Relaxed surfaces of RhBi2 (P31m)

Miller indices refer to the conventional cell with roughly a = 6.5 Å, c = 6.1 Å. A slab's termination, or an adsorbate's site, needn't be the most stable one. Unless it was free, the lattice is the bulk crystal's, which may come from another functional.

A (0001) slab (12 Bi and 6 Rh atoms), relaxed in RPBE with the first 10 atoms held:
18
Lattice="6.6338 0 0 -3.3169 5.7451 0 0 0 24.085" pbc="T T F"
Bi 0 0 5.91
Bi 3.317 1.915 6.815
Bi 0 3.83 6.815
Rh 1.683 0 8.035
Rh -0.842 1.458 8.035
Rh 2.475 4.287 8.035
Bi 4.057 0 9.645
Bi 1.288 2.232 9.645
Bi -2.029 3.513 9.645
Bi 0 0 11.941
Bi 3.317 1.915 12.906
Bi 0 3.83 12.906
Rh 1.665 0 14.112
Rh -0.832 1.442 14.112
Rh 2.485 4.303 14.112
Bi 4.07 0 15.706
Bi 1.282 2.221 15.706
Bi -2.035 3.524 15.706

A (0001) slab with OH added as an adsorbate (12 Bi, 1 H, 1 O and 6 Rh atoms), relaxed in RPBE with the first 12 atoms held:
20
Lattice="6.6338 0 0 -3.3169 5.7451 0 0 0 24.085" pbc="T T F"
Bi 4.072 0 5.957
Bi 1.281 2.219 5.957
Bi -2.036 3.526 5.957
Rh 1.684 0 7.533
Rh -0.842 1.459 7.533
Rh 2.475 4.287 7.533
Bi 3.317 1.915 8.821
Bi 0 3.83 8.821
Bi 0 0 9.645
Bi 4.057 0 11.941
Bi 1.288 2.232 11.941
Bi -2.029 3.513 11.941
Rh -0.83 1.456 13.603
Rh 2.464 4.299 13.619
Rh -1.635 5.724 13.617
Bi 3.35 1.907 14.793
Bi -0.001 3.82 14.787
Bi 6.626 0.011 15.734
O 3.799 1.878 16.955
H 2.979 1.878 17.481

A (0001) slab with O2H added as an adsorbate (12 Bi, 1 H, 2 O and 6 Rh atoms), relaxed in RPBE with the first 12 atoms held:
21
Lattice="6.6338 0 0 -3.3169 5.7451 0 0 0 24.085" pbc="T T F"
Bi 4.072 0 5.957
Bi 1.281 2.219 5.957
Bi -2.036 3.526 5.957
Rh 1.684 0 7.533
Rh -0.842 1.459 7.533
Rh 2.475 4.287 7.533
Bi 3.317 1.915 8.821
Bi 0 3.83 8.821
Bi 0 0 9.645
Bi 4.057 0 11.941
Bi 1.288 2.232 11.941
Bi -2.029 3.513 11.941
Rh 1.678 0.018 13.615
Rh 5.79 1.445 13.601
Rh 2.493 4.281 13.617
Bi 3.326 1.912 14.784
Bi 0.008 3.792 14.765
Bi -0.005 0.017 15.742
O -0.044 3.141 16.946
O 0.735 4.037 17.816
H 0.018 4.446 18.338
